Relaxed structures from a DFT study of W on Pd's site at the 1/2⟨110⟩ edge dislocation in Pd (Fm-3m)

They can include metastable forms and reference structures, such as a clean host or a free molecule. Learned potentials proposed many of the starting structures, and made any amorphous part.

The defect in the perfect supercell (Pd287W), relaxed in PBEsol with the first 48 atoms held:
288
Lattice="21.9351 0 0 10.9675 20.1486 0 0 0 9.4982" pbc="T T T"
Pd 5.484 6.716 0
Pd 8.226 6.716 0
Pd 10.968 6.716 0
Pd 13.709 6.716 0
Pd 9.597 2.239 0.792
Pd 17.822 8.955 0.792
Pd 20.564 8.955 0.792
Pd 23.306 8.955 0.792
Pd 20.564 15.671 0.792
Pd 8.226 4.478 1.583
Pd 10.968 4.478 1.583
Pd 19.193 11.194 1.583
Pd 21.935 11.194 1.583
Pd 9.597 0 2.375
Pd 6.855 6.716 2.375
Pd 9.597 6.716 2.375
Pd 12.339 6.716 2.375
Pd 20.564 13.432 2.375
Pd 16.451 8.955 3.166
Pd 19.193 8.955 3.166
Pd 21.935 8.955 3.166
Pd 24.677 8.955 3.166
Pd 9.597 4.478 3.958
Pd 20.564 11.194 3.958
Pd 5.484 6.716 4.749
Pd 8.226 6.716 4.749
Pd 10.968 6.716 4.749
Pd 13.709 6.716 4.749
Pd 9.597 2.239 5.541
Pd 17.822 8.955 5.541
Pd 20.564 8.955 5.541
Pd 23.306 8.955 5.541
Pd 20.564 15.671 5.541
Pd 8.226 4.478 6.332
Pd 10.968 4.478 6.332
Pd 19.193 11.194 6.332
Pd 21.935 11.194 6.332
Pd 9.597 0 7.124
Pd 6.855 6.716 7.124
Pd 9.597 6.716 7.124
Pd 12.339 6.716 7.124
Pd 20.564 13.432 7.124
Pd 16.451 8.955 7.915
Pd 19.193 8.955 7.915
Pd 21.935 8.955 7.915
Pd 24.677 8.955 7.915
Pd 9.597 4.478 8.707
Pd 20.564 11.194 8.707
Pd 8.227 0.001 0.001
Pd 10.968 0.001 0.001
Pd 16.451 6.717 -0.001
Pd 24.677 6.717 -0.001
Pd 16.452 13.432 -0.001
Pd 19.193 13.432 0
Pd 21.935 13.433 0
Pd 24.676 13.432 0
Pd 27.418 13.431 -0.001
Pd 1.369 2.234 0.79
Pd 4.111 2.239 0.789
Pd 6.854 2.239 0.791
Pd 12.341 2.238 0.791
Pd 15.084 2.238 0.789
Pd 17.826 2.234 0.79
Pd 20.565 2.229 0.792
Pd 6.856 8.956 0.791
Pd 9.597 8.957 0.791
Pd 12.337 8.956 0.791
Pd 15.08 8.955 0.791
Pd 26.048 8.955 0.791
Pd 9.597 15.709 0.762
Pd 12.349 15.664 0.793
Pd 15.084 15.67 0.791
Pd 17.824 15.672 0.792
Pd 23.305 15.671 0.792
Pd 26.045 15.67 0.791
Pd 28.781 15.665 0.794
Pd 10.948 17.909 1.544
Pd 30.184 17.91 1.545
Pd 2.744 4.482 1.583
Pd 5.485 4.478 1.583
Pd 13.71 4.477 1.583
Pd 16.45 4.482 1.583
Pd 19.193 4.476 1.581
Pd 21.936 4.476 1.581
Pd 8.226 11.196 1.583
Pd 10.967 11.196 1.583
Pd 13.709 11.193 1.583
Pd 16.451 11.194 1.583
Pd 24.677 11.194 1.583
Pd 27.419 11.193 1.583
Pd 13.707 17.907 1.573
Pd 16.452 17.909 1.579
Pd 19.194 17.91 1.584
Pd 21.935 17.91 1.584
Pd 24.678 17.909 1.58
Pd 27.424 17.907 1.574
Pd 6.853 -0.001 2.373
Pd 12.342 -0.001 2.373
Pd 20.566 0.004 2.389
Pd 4.113 6.717 2.374
Pd 15.08 6.717 2.374
Pd 17.822 6.718 2.374
Pd 20.564 6.716 2.372
Pd 23.306 6.718 2.373
Pd 9.597 13.436 2.37
Pd 12.339 13.43 2.374
Pd 15.079 13.433 2.376
Pd 17.821 13.433 2.375
Pd 23.307 13.433 2.375
Pd 26.049 13.433 2.376
Pd 28.789 13.43 2.375
Pd 12.334 20.144 2.37
Pd 15.076 20.146 2.369
Pd 26.055 20.146 2.369
Pd 28.798 20.144 2.37
Pd 2.741 2.24 3.162
Pd 5.482 2.237 3.164
Pd 8.226 2.238 3.166
Pd 10.969 2.238 3.166
Pd 13.713 2.237 3.164
Pd 16.455 2.239 3.162
Pd 19.194 2.24 3.168
Pd 21.937 2.241 3.167
Pd 5.484 8.954 3.166
Pd 8.226 8.954 3.166
Pd 10.968 8.954 3.166
Pd 13.709 8.954 3.165
Pd 10.968 15.674 3.153
Pd 13.709 15.671 3.168
Pd 16.45 15.672 3.167
Pd 19.193 15.672 3.167
Pd 21.936 15.672 3.167
Pd 24.679 15.673 3.168
Pd 27.419 15.672 3.168
Pd 30.16 15.674 3.154
Pd 4.114 4.478 3.958
Pd 6.855 4.476 3.958
Pd 12.339 4.476 3.957
Pd 15.081 4.478 3.958
Pd 17.823 4.48 3.956
Pd 20.565 4.483 3.953
Pd 23.307 4.48 3.956
Pd 6.855 11.191 3.958
Pd 9.597 11.188 3.96
Pd 12.338 11.192 3.958
Pd 15.08 11.193 3.957
Pd 17.822 11.195 3.957
Pd 23.306 11.195 3.958
Pd 26.047 11.193 3.957
Pd 12.336 17.91 3.955
Pd 15.077 17.91 3.956
Pd 17.82 17.91 3.957
Pd 20.565 17.91 3.958
Pd 23.309 17.91 3.958
Pd 26.053 17.91 3.957
Pd 28.793 17.91 3.957
Pd 31.532 17.91 3.955
Pd 2.743 0 4.745
Pd 5.483 -0.001 4.746
Pd 8.226 -0.001 4.748
Pd 10.969 -0.001 4.748
Pd 13.712 -0.001 4.747
Pd 16.453 0 4.745
Pd 16.451 6.717 4.749
Pd 19.193 6.718 4.748
Pd 21.935 6.718 4.748
Pd 24.677 6.717 4.749
Pd 8.225 13.431 4.745
Pd 10.968 13.431 4.744
Pd 16.448 13.434 4.75
Pd 19.192 13.433 4.75
Pd 21.936 13.433 4.75
Pd 13.707 13.432 4.751
Pd 24.68 13.434 4.75
Pd 27.421 13.432 4.751
Pd 10.97 20.146 4.757
Pd 30.162 20.145 4.757
Pd 1.373 2.241 5.538
Pd 4.113 2.238 5.538
Pd 6.855 2.238 5.54
Pd 12.34 2.238 5.54
Pd 15.082 2.238 5.538
Pd 17.823 2.241 5.538
Pd 20.565 2.235 5.542
Pd 6.855 8.953 5.541
Pd 9.597 8.955 5.542
Pd 12.339 8.954 5.541
Pd 15.081 8.954 5.54
Pd 26.047 8.954 5.54
Pd 9.596 15.667 5.521
Pd 12.332 15.676 5.541
Pd 15.074 15.674 5.545
Pd 17.819 15.672 5.541
Pd 23.309 15.672 5.542
Pd 26.053 15.674 5.545
Pd 28.796 15.675 5.542
Pd 2.742 4.479 6.331
Pd 5.484 4.477 6.332
Pd 13.71 4.477 6.332
Pd 16.452 4.479 6.331
Pd 19.195 4.475 6.33
Pd 21.935 4.475 6.33
Pd 8.225 11.196 6.333
Pd 10.968 11.196 6.333
Pd 13.711 11.189 6.33
Pd 16.452 11.194 6.331
Pd 24.676 11.194 6.332
Pd 27.417 11.189 6.331
Pd 13.706 17.913 6.338
Pd 16.451 17.911 6.334
Pd 19.194 17.909 6.331
Pd 21.935 17.909 6.331
Pd 24.678 17.911 6.334
Pd 27.423 17.913 6.339
Pd 10.946 17.91 6.366
Pd 30.181 17.91 6.367
Pd 1.382 0.007 7.117
Pd 4.117 0.001 7.122
Pd 6.857 0 7.122
Pd 12.338 0 7.122
Pd 15.078 0.001 7.122
Pd 17.814 0.007 7.118
Pd 4.113 6.716 7.123
Pd 15.081 6.716 7.123
Pd 17.823 6.715 7.124
Pd 20.564 6.714 7.123
Pd 23.305 6.715 7.123
Pd 9.597 13.443 7.12
Pd 12.335 13.437 7.123
Pd 15.078 13.433 7.124
Pd 17.821 13.433 7.123
Pd 23.307 13.433 7.124
Pd 26.05 13.433 7.125
Pd 28.793 13.437 7.123
Pd 31.533 20.112 7.148
Pd 2.744 2.241 7.914
Pd 5.485 2.239 7.915
Pd 8.226 2.239 7.915
Pd 10.968 2.239 7.915
Pd 13.71 2.239 7.915
Pd 16.451 2.241 7.914
Pd 19.194 2.23 7.915
Pd 21.935 2.23 7.914
Pd 5.484 8.954 7.915
Pd 8.226 8.957 7.916
Pd 10.967 8.958 7.916
Pd 13.709 8.954 7.915
Pd 10.945 15.709 7.923
Pd 13.703 15.674 7.918
Pd 16.451 15.672 7.916
Pd 19.194 15.67 7.914
Pd 21.934 15.67 7.915
Pd 24.677 15.672 7.917
Pd 27.425 15.674 7.918
Pd 30.183 15.708 7.923
Pd 4.113 4.478 8.707
Pd 6.855 4.478 8.707
Pd 12.339 4.477 8.707
Pd 15.08 4.478 8.707
Pd 17.822 4.475 8.706
Pd 20.564 4.47 8.705
Pd 23.307 4.475 8.706
Pd 6.855 11.196 8.706
Pd 9.597 11.202 8.706
Pd 12.339 11.196 8.705
Pd 15.081 11.193 8.705
Pd 17.822 11.193 8.706
Pd 23.306 11.193 8.706
Pd 26.048 11.193 8.706
Pd 12.295 17.91 8.704
Pd 15.079 17.91 8.705
Pd 17.83 17.91 8.706
Pd 20.565 17.91 8.707
Pd 23.299 17.91 8.707
Pd 26.051 17.91 8.706
Pd 28.835 17.91 8.706
W 31.532 17.91 8.704
Pd 5.485 -0.001 9.495
Pd 13.71 -0.001 9.496
Pd 19.194 6.714 9.497
Pd 21.935 6.714 9.497
Pd 8.226 13.442 9.496
Pd 10.968 13.441 9.495
Pd 13.711 13.43 9.497
Pd 10.947 20.112 9.486
Pd 13.705 20.146 9.492
Pd 27.426 20.147 9.493
Pd 30.184 20.112 9.486
